Relaxed structures from a DFT study of gaseous AsH2I; name: iodoarsine

They can include metastable forms and fragments. An ion may have rearranged or come apart. Learned potentials proposed many of the starting structures.

The neutral form of AsH2I (1 As, 2 H and 1 I atoms, singlet), relaxed in ωB97X-D3(BJ):
4
pbc="F F F"
As -0.47 0.059 -0.611
H 0.844 -0.638 -0.908
H 0.237 1.35 -0.248
I -0.611 -0.771 1.768

The cation of AsH2I (1 As, 2 H and 1 I atoms, charge +1, doublet), relaxed in ωB97X-D3(BJ):
4
pbc="F F F"
As -0.305 0.094 -0.424
H 0.775 -0.705 -1.095
H 0.234 1.48 -0.22
I -0.703 -0.869 1.739

The anion of AsH2I (1 As, 2 H and 1 I atoms, charge -1, doublet), relaxed in ωB97X-D3(BJ):
4
pbc="F F F"
As -0.45 0.169 -0.875
H 0.833 -0.641 -0.967
H 0.288 1.366 -0.298
I -0.672 -0.893 2.14
